Relaxed structures from a DFT study of these cases:
- the reaction Hf(py)* + pyridine(g) → Hf(py)2* (py = pyridine) at the added Hf atom (originally bonded to 6 F) on HfF4(100) with one added HfF4 unit
- the reaction Hf(py)2* + 4 F* → HfF4(py)2(g) (py = pyridine) at the added Hf atom (originally bonded to 6 F) on HfF4(100) with one added HfF4 unit
- the reaction Hf* + 4 F* → HfF4(g) at the added Hf atom (originally bonded to 6 F) on HfF4(100) with one added HfF4 unit
- the reaction Hf* + 4 F* + 2 pyridine(g) → HfF4(py)2(g) (py = pyridine) at the added Hf atom (originally bonded to 6 F) on HfF4(100) with one added HfF4 unit
- the etch reaction HfF4(s) + 2 pyridine(g) → HfF4(py)2(g) (py = pyridine) of bulk HfF4 (C2/c)
- the added Hf atom (originally bonded to 6 F) carrying 1 py (py = pyridine) on HfF4(100) with one added HfF4 unit
- the added Hf atom (originally bonded to 6 F) carrying 2 py (py = pyridine) on HfF4(100) with one added HfF4 unit

They can include metastable forms and reference structures, such as a clean host or a free molecule. Learned potentials proposed many of the starting structures, and made any amorphous part.

A slab (C10F132H10Hf33N2), relaxed in r2SCAN+rVV10 with the first 54 atoms held:
187
Lattice="12.5099 0 0 -3.1301 12.1119 0 0 0 35" pbc="T T F"
F 6.862 3.337 6
F -0.847 4.198 6.009
F -0.958 9.393 6
F 3.844 10.254 6.009
F 12.185 1.041 6.611
F 3.534 3.062 6.595
F 4.365 7.097 6.611
F 8.224 9.118 6.595
F 9.27 5.714 6.898
F 1.45 11.769 6.898
F 7.005 0.626 7.086
F -0.815 6.682 7.086
F 9.272 3.13 7.294
F 1.452 9.186 7.294
Hf 7.364 2.529 7.61
Hf 10.753 4.718 7.566
Hf -0.456 8.585 7.61
Hf 2.933 10.774 7.566
F 1.586 2.205 8.095
F 6.276 8.261 8.095
F 4.196 5.037 8.199
F 8.885 11.093 8.199
F 5.468 2.561 8.308
F 10.158 8.617 8.308
F 11.482 2.902 8.389
F 3.661 8.958 8.389
Hf -0.117 1.059 8.47
Hf 3.429 3.119 8.461
Hf 4.573 7.115 8.47
Hf 8.118 9.175 8.461
F 7.421 4.031 8.985
F -0.319 5.206 9.028
F -0.399 10.087 8.985
F 4.371 11.262 9.028
F 1.973 4.347 9.243
F 6.662 10.404 9.243
F 10.512 0.708 9.254
F 3.602 1.217 9.28
F 8.157 1.512 9.276
F 6.129 6.044 9.302
F 2.691 6.764 9.254
F 8.292 7.274 9.28
F 0.337 7.568 9.277
F -1.691 12.1 9.302
F 9.638 5.04 9.384
F 1.818 11.096 9.384
F 0.243 1.979 10.409
F 4.248 3.604 10.396
Hf 7.881 5.522 10.368
Hf 1.084 5.927 10.354
F 4.932 8.034 10.409
F 8.938 9.661 10.396
Hf 0.06 11.578 10.368
Hf 5.774 11.983 10.354
F 7.158 0.323 11.408
F 8.645 3.9 11.445
F 6.276 4.605 11.412
F 2.773 5.394 11.432
F -0.657 6.378 11.425
F 0.879 9.945 11.407
F 5.295 10.26 11.448
F -1.523 10.657 11.417
F 7.464 11.453 11.419
F 4.668 0.383 11.505
F 2.289 0.926 11.523
F 9.448 1.515 11.512
F 0.616 4.201 11.475
F 9.342 6.45 11.511
F 6.968 6.972 11.518
F 1.621 7.559 11.515
F -0.004 0.391 12.337
Hf 0.917 2.263 12.341
Hf 4.381 4.425 12.312
Hf 5.605 8.328 12.327
Hf 9.079 10.482 12.311
F 2.785 3.078 12.38
F 4.68 6.444 12.363
F 7.478 9.129 12.354
F 5.187 2.579 12.717
F 11.435 2.585 12.726
F 3.606 8.624 12.707
F 9.876 8.629 12.709
F 10.312 4.763 13.037
Hf 5.963 0.715 13.115
F 7.552 2.073 13.106
Hf 9.429 2.873 13.103
Hf 10.648 6.781 13.135
Hf 1.616 8.934 13.112
F 2.553 10.815 13.07
F -0.242 8.111 13.153
F 0.259 10.361 13.783
F 5.69 4.755 13.915
F -0.238 5.727 13.922
F 5.581 9.667 13.92
F -2.152 10.819 13.934
F 4.502 11.869 13.914
F 4.032 0.617 13.96
F 9.752 1.003 14.023
F 1.589 1.195 14.047
F 0.924 3.581 13.991
F 8.066 4.187 13.995
F 3.184 4.849 14.044
F 8.706 6.572 14.002
F 1.936 6.984 13.982
F 6.306 7.277 14.023
F 7.85 10.937 13.961
F 10.161 3.262 15.013
F -1.763 7.522 15.037
F 2.28 9.232 15.033
Hf -0.606 11.714 15.049
F 6.097 1.435 15.089
Hf 1.401 5.285 15.055
Hf 7.147 5.68 15.065
Hf 6.119 11.315 15.06
F 0.438 6.86 16.04
F -0.848 9.851 15.977
F 1.229 11.284 15.988
F 5.368 6.017 16.1
F 6.916 9.706 16.091
F 4.455 10.526 16.079
F 8.389 0.783 16.177
F 6.651 3.858 16.179
F -0.14 4.414 16.218
F 8.776 5.148 16.227
F 2.28 3.694 16.251
F -2.302 11.919 16.267
F 7.563 12.082 16.331
F 2.898 1.124 16.405
F 7.524 7.241 16.393
F 2.672 6.072 16.494
Hf 10.437 4.123 16.94
F 3.776 8.285 16.886
Hf 6.941 1.985 16.979
F 11.288 2.237 17.03
Hf 2.64 10.151 17.042
F 10.75 6.123 17.121
Hf -0.895 8.059 17.077
F 9.617 8.465 17.207
F 4.904 2.288 17.347
F 8.764 2.927 17.294
F 1.132 8.806 17.304
F 6.296 0.065 17.408
Hf 4.218 6.549 17.739
Hf 12.053 0.487 17.788
F 1.02 1.982 17.88
Hf 2.965 2.677 17.866
Hf 7.592 8.734 17.877
F 4.149 4.531 17.985
F 8.564 10.566 18.069
F 5.997 7.219 18.353
F -1.066 9.753 18.5
F 1.217 10.971 18.478
F 6.18 9.771 18.624
F -0.391 7.303 18.748
F 10.623 4.096 18.817
F 3.387 9.836 18.775
F 6.951 2.159 18.877
F 3.264 1.068 19.147
F -2.108 11.952 19.071
F 10.935 0.8 19.278
F 2.341 3.571 19.42
F 3.365 6.809 19.405
F 8.329 8.05 19.496
H 5.779 0.245 19.567
Hf -0.328 11.184 19.776
H 2.058 9.007 20.499
C 5.763 0.068 20.628
N 0.022 9.195 20.835
H 7.771 0.711 20.928
C 1.177 8.514 20.896
N 1.489 11.699 21.14
H -2.023 9.177 21.177
C -1.107 8.604 21.263
C 6.88 0.325 21.404
H 2.187 6.714 21.423
C 1.24 7.232 21.412
F -1.227 11.543 21.435
C 0.075 6.623 21.849
C -1.122 7.321 21.77
H 10.448 6.88 22.071
H 0.095 5.607 22.223
C 1.426 11.478 22.467
C 6.818 0.073 22.764
H 0.479 11.113 22.841
C 2.5 11.704 23.303
H 7.679 0.251 23.396
H 2.401 11.504 24.362

A slab (C10F132H10Hf33N2), relaxed in r2SCAN+rVV10 with the first 54 atoms held:
187
Lattice="12.5099 0 0 -3.1301 12.1119 0 0 0 35" pbc="T T F"
F 6.862 3.337 6
F -0.847 4.198 6.009
F -0.958 9.393 6
F 3.844 10.254 6.009
F 12.185 1.041 6.611
F 3.534 3.062 6.595
F 4.365 7.097 6.611
F 8.224 9.118 6.595
F 9.27 5.714 6.898
F 1.45 11.769 6.898
F 7.005 0.626 7.086
F -0.815 6.682 7.086
F 9.272 3.13 7.294
F 1.452 9.186 7.294
Hf 7.364 2.529 7.61
Hf 10.753 4.718 7.566
Hf -0.456 8.585 7.61
Hf 2.933 10.774 7.566
F 1.586 2.205 8.095
F 6.276 8.261 8.095
F 4.196 5.037 8.199
F 8.885 11.093 8.199
F 5.468 2.561 8.308
F 10.158 8.617 8.308
F 11.482 2.902 8.389
F 3.661 8.958 8.389
Hf -0.117 1.059 8.47
Hf 3.429 3.119 8.461
Hf 4.573 7.115 8.47
Hf 8.118 9.175 8.461
F 7.421 4.031 8.985
F -0.319 5.206 9.028
F -0.399 10.087 8.985
F 4.371 11.262 9.028
F 1.973 4.347 9.243
F 6.662 10.404 9.243
F 10.512 0.708 9.254
F 3.602 1.217 9.28
F 8.157 1.512 9.276
F 6.129 6.044 9.302
F 2.691 6.764 9.254
F 8.292 7.274 9.28
F 0.337 7.568 9.277
F -1.691 12.1 9.302
F 9.638 5.04 9.384
F 1.818 11.096 9.384
F 0.243 1.979 10.409
F 4.248 3.604 10.396
Hf 7.881 5.522 10.368
Hf 1.084 5.927 10.354
F 4.932 8.034 10.409
F 8.938 9.661 10.396
Hf 0.06 11.578 10.368
Hf 5.774 11.983 10.354
F 7.179 0.335 11.429
F 6.288 4.595 11.422
F 2.774 5.391 11.43
F -0.666 6.361 11.409
F 0.833 9.942 11.42
F 5.282 10.257 11.447
F -1.531 10.655 11.4
F 7.444 11.445 11.428
F 4.672 0.408 11.48
F 2.287 0.93 11.51
F 9.45 1.524 11.511
F 8.681 3.907 11.456
F 0.619 4.199 11.475
F 9.345 6.42 11.541
F 6.975 6.975 11.517
F 1.635 7.556 11.521
F -0.021 0.389 12.3
Hf 0.914 2.267 12.337
Hf 4.384 4.421 12.319
F 4.696 6.435 12.342
Hf 5.609 8.329 12.327
F 7.472 9.134 12.346
Hf 9.074 10.481 12.298
F 2.796 3.075 12.391
F 5.197 2.574 12.738
F 3.617 8.597 12.712
F 9.854 8.622 12.728
F 11.436 2.586 12.765
F 2.558 10.799 12.928
Hf 5.962 0.697 13.115
Hf 9.423 2.867 13.125
F -0.262 8.14 13.071
Hf 1.625 8.934 13.087
F 7.566 2.044 13.166
F 10.335 4.761 13.159
Hf 10.663 6.784 13.151
F 4.033 0.513 13.932
F 8.035 4.242 13.922
F 5.651 4.77 13.947
F -0.142 5.767 13.853
F 5.599 9.678 13.926
F -2.108 10.817 13.869
F 9.745 0.923 13.974
F 1.569 1.173 13.985
F 0.961 3.571 14.004
F 3.147 4.911 14.025
F 8.725 6.618 14.042
F 6.299 7.28 14.032
F 0.339 10.261 13.96
F 7.9 10.917 13.988
F 4.429 11.81 14.021
F 1.893 7.126 14.104
F 2.551 9.42 14.969
F 6.063 1.411 15.082
F 10.017 3.136 15.074
Hf 1.395 5.281 15.09
Hf 7.153 5.691 15.075
F -1.672 7.489 15.065
Hf 6.162 11.309 15.089
Hf -0.674 11.712 15.055
F -1.035 9.901 15.994
F 6.698 3.859 16.138
F -0.269 4.34 16.074
F 6.992 9.675 16.068
F 1.111 11.338 16.13
F 8.395 0.798 16.16
F 2.824 1.282 16.177
F 8.812 5.135 16.188
F 5.4 6.035 16.174
F 0.425 6.674 16.196
F 4.576 10.46 16.222
F -2.366 12.019 16.213
F 2.188 3.842 16.422
F 2.807 6.261 16.367
F 7.561 7.226 16.43
F 7.542 12.061 16.424
F 1.094 8.836 16.873
Hf 2.611 10.203 16.882
Hf 6.94 1.989 16.956
Hf 10.422 4.098 16.988
F 11.287 2.214 17.144
Hf -0.869 8.068 17.132
F 4.906 2.338 17.156
F 10.741 6.11 17.236
F 9.646 8.455 17.339
F 6.3 0.03 17.363
F 8.73 2.934 17.379
F 3.608 8.487 17.531
Hf 4.179 6.517 17.817
Hf 12.113 0.451 17.891
Hf 3.018 2.557 17.86
Hf 7.579 8.727 17.896
F 1.052 2 17.965
F 4.082 4.513 17.988
F 8.537 10.541 18.143
F 5.949 7.234 18.361
F -0.748 9.734 18.452
F 3.448 0.707 18.628
F 6.115 9.761 18.589
F 1.761 10.478 18.642
F -0.189 7.321 18.743
F 6.811 2.137 18.838
F 10.605 4.087 18.862
F -1.999 11.856 18.983
F 11.053 0.77 19.427
F 3.376 6.586 19.514
F 8.206 7.961 19.511
F 2.784 3.091 19.658
Hf -0.087 11.087 19.959
H 3.026 10.423 20.582
N 5.017 0.012 20.816
H -0.865 8.136 20.85
F 0.779 9.692 20.936
C 3.05 11.458 20.891
N -1.849 9.942 21.005
F 2.393 0.25 21.233
C 4.985 1.281 21.248
H 4.027 1.78 21.191
C -1.741 8.626 21.249
H 5.134 11.468 21.348
H -2.969 11.655 21.256
C 4.217 12.043 21.347
C 9.584 10.595 21.466
C 6.105 1.926 21.745
C 7.314 1.249 21.779
C 9.821 7.931 21.979
H 8.214 1.738 22.128
H 6.023 2.953 22.073
H 9.954 6.87 22.141
C 8.593 9.964 22.195
C 8.716 8.609 22.466
H 7.747 10.538 22.548
H 7.956 8.089 23.036

A slab (C10F132H10Hf33N2), relaxed in r2SCAN+rVV10 with the first 54 atoms held:
187
Lattice="12.5099 0 0 -3.1301 12.1119 0 0 0 35" pbc="T T F"
F 6.862 3.337 6
F -0.847 4.198 6.009
F -0.958 9.393 6
F 3.844 10.254 6.009
F 12.185 1.041 6.611
F 3.534 3.062 6.595
F 4.365 7.097 6.611
F 8.224 9.118 6.595
F 9.27 5.714 6.898
F 1.45 11.769 6.898
F 7.005 0.626 7.086
F -0.815 6.682 7.086
F 9.272 3.13 7.294
F 1.452 9.186 7.294
Hf 7.364 2.529 7.61
Hf 10.753 4.718 7.566
Hf -0.456 8.585 7.61
Hf 2.933 10.774 7.566
F 1.586 2.205 8.095
F 6.276 8.261 8.095
F 4.196 5.037 8.199
F 8.885 11.093 8.199
F 5.468 2.561 8.308
F 10.158 8.617 8.308
F 11.482 2.902 8.389
F 3.661 8.958 8.389
Hf -0.117 1.059 8.47
Hf 3.429 3.119 8.461
Hf 4.573 7.115 8.47
Hf 8.118 9.175 8.461
F 7.421 4.031 8.985
F -0.319 5.206 9.028
F -0.399 10.087 8.985
F 4.371 11.262 9.028
F 1.973 4.347 9.243
F 6.662 10.404 9.243
F 10.512 0.708 9.254
F 3.602 1.217 9.28
F 8.157 1.512 9.276
F 6.129 6.044 9.302
F 2.691 6.764 9.254
F 8.292 7.274 9.28
F 0.337 7.568 9.277
F -1.691 12.1 9.302
F 9.638 5.04 9.384
F 1.818 11.096 9.384
F 0.243 1.979 10.409
F 4.248 3.604 10.396
Hf 7.881 5.522 10.368
Hf 1.084 5.927 10.354
F 4.932 8.034 10.409
F 8.938 9.661 10.396
Hf 0.06 11.578 10.368
Hf 5.774 11.983 10.354
F 7.142 0.35 11.373
F 8.679 3.898 11.429
F 6.289 4.588 11.414
F 2.764 5.383 11.43
F -0.666 6.405 11.402
F 0.892 9.935 11.385
F -1.525 10.655 11.43
F 7.451 11.44 11.431
F 4.653 0.372 11.528
F 2.281 0.924 11.507
F 9.447 1.5 11.531
F 0.602 4.205 11.475
F 9.343 6.448 11.507
F 6.963 6.965 11.522
F 1.621 7.555 11.525
F 5.279 10.264 11.467
F -0.024 0.386 12.327
Hf 0.915 2.259 12.331
Hf 4.385 4.418 12.308
F 4.673 6.436 12.326
Hf 5.597 8.327 12.332
F 7.471 9.121 12.341
Hf 9.072 10.479 12.318
F 2.785 3.069 12.364
F 5.185 2.57 12.735
F 11.435 2.587 12.736
F 9.87 8.635 12.723
F 3.611 8.618 12.759
Hf 5.993 0.712 13.109
F 7.555 2.101 13.109
Hf 9.432 2.881 13.108
F 10.336 4.768 13.065
Hf 10.65 6.786 13.12
Hf 1.605 8.954 13.108
F 2.596 10.812 13.065
F -0.259 8.151 13.166
F 0.251 10.441 13.702
F -0.178 5.752 13.824
F 4.61 11.881 13.796
F 8.07 4.254 13.913
F 5.672 4.764 13.92
F 4.109 0.596 14.019
F 1.594 1.156 13.994
F 0.929 3.554 13.988
F 3.164 4.846 14.013
F 8.699 6.614 13.974
F 1.936 7.033 13.992
F 6.261 7.254 14.012
F 5.621 9.632 13.982
F -2.187 10.824 13.964
F 7.827 10.876 13.996
F 9.777 1.022 14.062
F 10.062 3.269 15.045
Hf 1.386 5.292 15.008
Hf 7.168 5.692 15.046
F 2.122 9.326 15.049
Hf -0.595 11.712 15.041
F 6.201 1.335 15.097
F -1.741 7.408 15.051
Hf 6.107 11.326 15.074
F -0.796 9.737 15.855
F 4.274 10.635 15.91
F 6.752 3.801 16.078
F -0.24 4.433 16.102
F 0.461 6.821 16.089
F 2.867 1.318 16.168
F 8.783 5.205 16.241
F 5.444 5.93 16.174
F 1.064 11.318 16.234
F 7.684 12.066 16.241
F 8.452 0.739 16.29
F 2.175 3.805 16.301
F 2.75 6.127 16.315
F 7.512 7.341 16.279
F 6.628 9.814 16.428
F -2.161 11.855 16.379
F 3.741 8.324 16.703
Hf 6.953 1.981 17.009
F 11.258 2.236 17.017
Hf 10.418 4.142 16.963
Hf -0.862 8.053 17.075
F 9.666 8.541 17.143
Hf 2.643 10.182 17.074
F 4.917 2.406 17.179
F 10.765 6.141 17.216
F 8.76 2.951 17.375
F 1.177 8.782 17.36
F 6.241 0.095 17.459
Hf 4.177 6.626 17.64
Hf 12.079 0.511 17.763
F 1.023 2.023 17.815
Hf 2.996 2.677 17.781
Hf 7.699 8.693 17.917
F 4.031 4.609 17.982
F 8.635 10.58 18.029
F 5.871 7.49 18.223
F -0.977 9.796 18.413
F 3.707 9.832 18.62
F 3.349 0.86 18.686
F 10.721 4.07 18.823
F -0.423 7.401 18.833
F 1.419 10.802 18.803
F 6.827 2.242 18.879
F 8.426 7.29 18.994
F -2.096 12.065 19.124
F 3.189 6.889 19.235
F 10.967 0.771 19.267
F 6.85 9.497 19.42
F 2.554 3.246 19.534
Hf -0.313 11.224 19.743
H 1.458 8.537 19.766
H -1.541 8.284 20.474
C 1.352 8.68 20.83
C -2.258 8.907 20.997
N -2.041 10.233 20.972
N 0.727 9.796 21.238
F 2.907 0.282 21.256
H 2.3 6.843 21.331
H -2.716 12.103 21.534
H 9.008 7.282 21.584
C 9.152 8.352 21.626
C 9.587 11.042 21.583
C 1.825 7.73 21.721
C 8.235 9.191 22.239
C 8.461 10.56 22.22
C 0.591 10.012 22.561
H 7.346 8.786 22.705
H 7.764 11.256 22.665
H 0.094 10.93 22.84
C 1.671 7.949 23.078
C 1.055 9.12 23.505
H 2.027 7.22 23.796
H 0.924 9.341 24.556

A slab (C10F132H10Hf33N2), relaxed in r2SCAN+rVV10 with the first 54 atoms held:
187
Lattice="12.5099 0 0 -3.1301 12.1119 0 0 0 35" pbc="T T F"
F 6.862 3.337 6
F -0.847 4.198 6.009
F -0.958 9.393 6
F 3.844 10.254 6.009
F 12.185 1.041 6.611
F 3.534 3.062 6.595
F 4.365 7.097 6.611
F 8.224 9.118 6.595
F 9.27 5.714 6.898
F 1.45 11.769 6.898
F 7.005 0.626 7.086
F -0.815 6.682 7.086
F 9.272 3.13 7.294
F 1.452 9.186 7.294
Hf 7.364 2.529 7.61
Hf 10.753 4.718 7.566
Hf -0.456 8.585 7.61
Hf 2.933 10.774 7.566
F 1.586 2.205 8.095
F 6.276 8.261 8.095
F 4.196 5.037 8.199
F 8.885 11.093 8.199
F 5.468 2.561 8.308
F 10.158 8.617 8.308
F 11.482 2.902 8.389
F 3.661 8.958 8.389
Hf -0.117 1.059 8.47
Hf 3.429 3.119 8.461
Hf 4.573 7.115 8.47
Hf 8.118 9.175 8.461
F 7.421 4.031 8.985
F -0.319 5.206 9.028
F -0.399 10.087 8.985
F 4.371 11.262 9.028
F 1.973 4.347 9.243
F 6.662 10.404 9.243
F 10.512 0.708 9.254
F 3.602 1.217 9.28
F 8.157 1.512 9.276
F 6.129 6.044 9.302
F 2.691 6.764 9.254
F 8.292 7.274 9.28
F 0.337 7.568 9.277
F -1.691 12.1 9.302
F 9.638 5.04 9.384
F 1.818 11.096 9.384
F 0.243 1.979 10.409
F 4.248 3.604 10.396
Hf 7.881 5.522 10.368
Hf 1.084 5.927 10.354
F 4.932 8.034 10.409
F 8.938 9.661 10.396
Hf 0.06 11.578 10.368
Hf 5.774 11.983 10.354
F 7.176 0.325 11.429
F 6.286 4.596 11.422
F 2.774 5.394 11.432
F -0.668 6.367 11.406
F 0.835 9.949 11.434
F 5.288 10.256 11.449
F -1.533 10.657 11.4
F 7.449 11.448 11.424
F 4.671 0.405 11.487
F 2.288 0.931 11.508
F 9.451 1.522 11.509
F 8.674 3.907 11.455
F 0.616 4.201 11.474
F 9.344 6.424 11.537
F 6.975 6.976 11.514
F 1.633 7.561 11.519
F -0.018 0.389 12.31
Hf 0.914 2.267 12.335
Hf 4.384 4.422 12.319
F 4.694 6.438 12.35
Hf 5.61 8.328 12.327
F 7.474 9.135 12.348
Hf 9.073 10.481 12.299
F 2.792 3.079 12.385
F 5.188 2.574 12.743
F 3.618 8.605 12.709
F 9.858 8.621 12.717
F 11.434 2.584 12.758
F 2.551 10.8 12.959
Hf 5.963 0.7 13.119
F 7.562 2.047 13.144
Hf 9.423 2.866 13.122
F 10.33 4.761 13.14
Hf 10.662 6.784 13.145
F -0.254 8.133 13.081
Hf 1.629 8.932 13.099
F -0.151 5.76 13.846
F 4.036 0.513 13.946
F 8.037 4.226 13.939
F 5.66 4.769 13.944
F 5.592 9.67 13.929
F -2.108 10.807 13.872
F 9.735 0.933 13.985
F 1.583 1.176 13.983
F 0.953 3.572 14.001
F 3.156 4.898 14.029
F 8.729 6.604 14.04
F 6.316 7.28 14.024
F 0.332 10.252 13.975
F 7.888 10.923 13.984
F 4.433 11.812 14.014
F 1.918 7.101 14.075
F 2.524 9.393 15.001
F 6.078 1.421 15.08
F 10.042 3.155 15.063
Hf 1.398 5.285 15.078
Hf 7.155 5.69 15.077
F -1.691 7.519 15.056
Hf 6.146 11.301 15.091
Hf -0.672 11.71 15.052
F -1.034 9.926 16.038
F -0.245 4.365 16.095
F 5.387 6.074 16.138
F 0.416 6.724 16.118
F 6.988 9.676 16.07
F 1.115 11.337 16.146
F 8.383 0.79 16.171
F 2.812 1.252 16.21
F 6.682 3.873 16.165
F 8.805 5.126 16.194
F 4.555 10.45 16.222
F -2.396 12.027 16.165
F 2.204 3.824 16.383
F 2.78 6.251 16.39
F 7.567 7.223 16.435
F 7.526 12.068 16.411
F 1.082 8.852 16.924
Hf 2.6 10.206 16.928
Hf 6.937 1.992 16.976
Hf 10.428 4.099 16.976
F 11.296 2.217 17.091
F 4.897 2.297 17.149
Hf -0.876 8.061 17.117
F 10.728 6.115 17.205
F 9.644 8.458 17.342
F 6.302 0.034 17.381
F 8.742 2.93 17.378
F 3.594 8.472 17.57
Hf 12.102 0.458 17.842
Hf 3.013 2.579 17.848
Hf 4.198 6.506 17.801
F 1.046 1.991 17.945
F 4.151 4.497 17.915
Hf 7.58 8.725 17.909
F 8.517 10.557 18.131
F 5.969 7.208 18.365
F -0.768 9.666 18.528
F 6.09 9.74 18.562
F 3.429 0.794 18.746
F -0.125 7.231 18.657
F 1.769 10.491 18.698
F 10.66 4.08 18.846
F 6.799 2.169 18.853
F -1.98 11.84 18.909
F 11.075 0.822 19.39
F 2.626 3.313 19.55
F 3.433 6.477 19.52
F 8.226 8.021 19.544
Hf -0.21 11.097 20.003
H -1.18 8.215 20.911
N 0.666 9.13 20.928
H 2.577 9.891 21.047
F 1.324 11.703 20.991
H 0.18 0.235 21.076
F -1.609 10.414 21.113
C -0.142 8.091 21.181
N 2.141 0.843 21.276
C 1.964 9.026 21.259
C 0.826 0.989 21.499
H 4.029 1.582 21.62
C 2.979 1.734 21.824
C 0.315 6.917 21.754
C 2.489 7.893 21.848
H -0.378 6.099 21.904
C 1.653 6.813 22.091
H 3.544 7.856 22.083
C 0.305 2.032 22.243
H 11.743 2.11 22.365
H 2.047 5.899 22.518
C 2.538 2.784 22.612
C 1.177 2.944 22.819
H 3.262 3.465 23.038
H 0.8 3.761 23.423

A slab (C10F132H10Hf33N2), relaxed in r2SCAN+rVV10 with the first 54 atoms held:
187
Lattice="12.5099 0 0 -3.1301 12.1119 0 0 0 35" pbc="T T F"
F 6.862 3.337 6
F -0.847 4.198 6.009
F -0.958 9.393 6
F 3.844 10.254 6.009
F 12.185 1.041 6.611
F 3.534 3.062 6.595
F 4.365 7.097 6.611
F 8.224 9.118 6.595
F 9.27 5.714 6.898
F 1.45 11.769 6.898
F 7.005 0.626 7.086
F -0.815 6.682 7.086
F 9.272 3.13 7.294
F 1.452 9.186 7.294
Hf 7.364 2.529 7.61
Hf 10.753 4.718 7.566
Hf -0.456 8.585 7.61
Hf 2.933 10.774 7.566
F 1.586 2.205 8.095
F 6.276 8.261 8.095
F 4.196 5.037 8.199
F 8.885 11.093 8.199
F 5.468 2.561 8.308
F 10.158 8.617 8.308
F 11.482 2.902 8.389
F 3.661 8.958 8.389
Hf -0.117 1.059 8.47
Hf 3.429 3.119 8.461
Hf 4.573 7.115 8.47
Hf 8.118 9.175 8.461
F 7.421 4.031 8.985
F -0.319 5.206 9.028
F -0.399 10.087 8.985
F 4.371 11.262 9.028
F 1.973 4.347 9.243
F 6.662 10.404 9.243
F 10.512 0.708 9.254
F 3.602 1.217 9.28
F 8.157 1.512 9.276
F 6.129 6.044 9.302
F 2.691 6.764 9.254
F 8.292 7.274 9.28
F 0.337 7.568 9.277
F -1.691 12.1 9.302
F 9.638 5.04 9.384
F 1.818 11.096 9.384
F 0.243 1.979 10.409
F 4.248 3.604 10.396
Hf 7.881 5.522 10.368
Hf 1.084 5.927 10.354
F 4.932 8.034 10.409
F 8.938 9.661 10.396
Hf 0.06 11.578 10.368
Hf 5.774 11.983 10.354
F 7.151 0.313 11.394
F 6.275 4.609 11.402
F 2.773 5.398 11.429
F -0.668 6.392 11.405
F 0.877 9.953 11.419
F -1.532 10.657 11.419
F 7.46 11.45 11.429
F 4.671 0.376 11.502
F 2.288 0.926 11.516
F 9.446 1.503 11.532
F 8.644 3.915 11.471
F 0.601 4.212 11.464
F 9.355 6.464 11.481
F 6.971 6.979 11.517
F 1.603 7.56 11.521
F 5.296 10.26 11.459
F -0.01 0.39 12.341
Hf 0.914 2.27 12.323
Hf 4.39 4.428 12.31
Hf 5.6 8.332 12.34
Hf 9.068 10.483 12.326
F 2.78 3.087 12.361
F 4.679 6.45 12.364
F 7.473 9.135 12.37
F 5.188 2.582 12.708
F 11.432 2.577 12.715
F 3.598 8.636 12.722
F 9.869 8.626 12.725
F 10.316 4.753 13.031
Hf 5.978 0.72 13.105
F 7.555 2.084 13.07
Hf 9.438 2.862 13.137
Hf 10.64 6.763 13.09
Hf 1.604 8.941 13.124
F 2.546 10.822 13.115
F -0.257 8.11 13.182
F 0.227 10.368 13.792
F 4.035 0.645 13.935
F 5.726 4.76 13.904
F -0.235 5.733 13.89
F 8.692 6.552 13.947
F -2.159 10.818 13.928
F 4.541 11.881 13.886
F 1.597 1.223 14.01
F 0.906 3.591 13.958
F 3.199 4.85 14.024
F 1.945 6.98 13.965
F 6.314 7.278 14.018
F 5.58 9.658 13.964
F 7.825 10.918 14.022
F 9.751 1.015 14.092
F 8.101 4.151 14.067
F 10.223 3.259 15.037
Hf 1.405 5.281 15.019
F -1.796 7.437 15.033
Hf -0.608 11.772 15.022
F 6.142 1.449 15.055
Hf 7.168 5.69 15.083
F 2.163 9.215 15.058
Hf 6.085 11.315 15.122
F 0.44 6.842 16.03
F 1.202 11.333 15.952
F 2.257 3.697 16.15
F 5.361 6.058 16.078
F -0.901 9.925 16.062
F 4.301 10.577 16.052
F -2.357 11.995 16.134
F 8.364 0.757 16.246
F 6.721 3.941 16.211
F -0.153 4.426 16.21
F 8.929 5.235 16.211
F 6.724 9.712 16.271
F 2.866 1.173 16.355
F 7.526 7.24 16.381
F 7.551 12.039 16.442
F 2.671 6.056 16.464
Hf -0.952 8.068 16.922
F 3.65 8.328 16.915
Hf 6.903 2.012 16.984
Hf 10.466 4.102 16.99
F 9.571 8.565 16.966
F 11.297 2.202 17.133
F 4.884 2.403 17.1
Hf 2.521 10.202 17.099
F 8.761 2.941 17.272
F 1.033 8.785 17.318
F 10.917 6.157 17.394
F 6.199 0.131 17.458
Hf 4.187 6.593 17.72
Hf 12.189 0.431 17.81
Hf 2.981 2.763 17.805
F 1.065 1.961 17.903
Hf 7.654 8.714 17.913
F 4.214 4.57 17.963
F 8.68 10.528 18.11
F 5.939 7.355 18.294
F 1.001 11 18.441
F -1.035 8.472 18.774
F 3.365 9.927 18.777
F -1.737 11.756 18.791
F 6.81 2.316 18.85
F 10.563 4.06 18.87
F 6.489 9.713 19.049
F 3.424 1.298 19.068
F 2.215 3.798 19.202
F 8.477 7.631 19.233
F 11.29 0.755 19.447
F 3.316 6.79 19.374
Hf -0.081 11.514 20.159
H 2.984 10.867 20.627
F 0.853 10.038 20.942
N 4.955 0.412 21.027
H 9.436 11.834 21.031
C 3.004 11.885 20.984
N -1.785 10.221 21.092
H -0.643 8.517 21.272
C 9.521 10.787 21.281
H 5.117 11.948 21.257
C 7.32 0.384 21.356
F 2.256 0.647 21.387
C -1.627 8.931 21.433
C 4.924 1.677 21.481
H 3.95 2.148 21.506
C 7.288 1.689 21.82
C 8.439 10.086 21.777
C 6.063 2.339 21.896
H 7.485 10.585 21.878
C 9.851 8.171 21.95
H 8.202 2.196 22.104
C 8.603 8.75 22.113
H 10.028 7.132 22.19
H 5.985 3.358 22.252
H 7.768 8.171 22.488

A molecule (C10F4H10HfN2), relaxed in r2SCAN+rVV10:
27
C10F4H10HfN2
Hf 2.066 -0.912 0.72
F 0.837 -2.437 0.767
F 2.476 0.975 0.388
F 2.752 -1.04 2.503
F 3.447 -1.7 -0.345
N 0.102 0.138 1.663
C 0.075 1.46 1.885
C -1.001 2.093 2.486
C -2.094 1.333 2.876
C -2.067 -0.036 2.652
C -0.954 -0.595 2.046
H 0.953 2.004 1.56
H -0.973 3.162 2.643
H -2.95 1.798 3.348
H -2.894 -0.671 2.942
H -0.878 -1.656 1.849
N 0.84 -0.553 -1.333
C 0.968 0.59 -2.023
C 0.337 0.801 -3.238
C -0.456 -0.207 -3.766
C -0.587 -1.392 -3.057
C 0.075 -1.527 -1.848
H 1.602 1.339 -1.567
H 0.473 1.741 -3.755
H -0.962 -0.072 -4.714
H -1.191 -2.208 -3.43
H 0.006 -2.428 -1.252
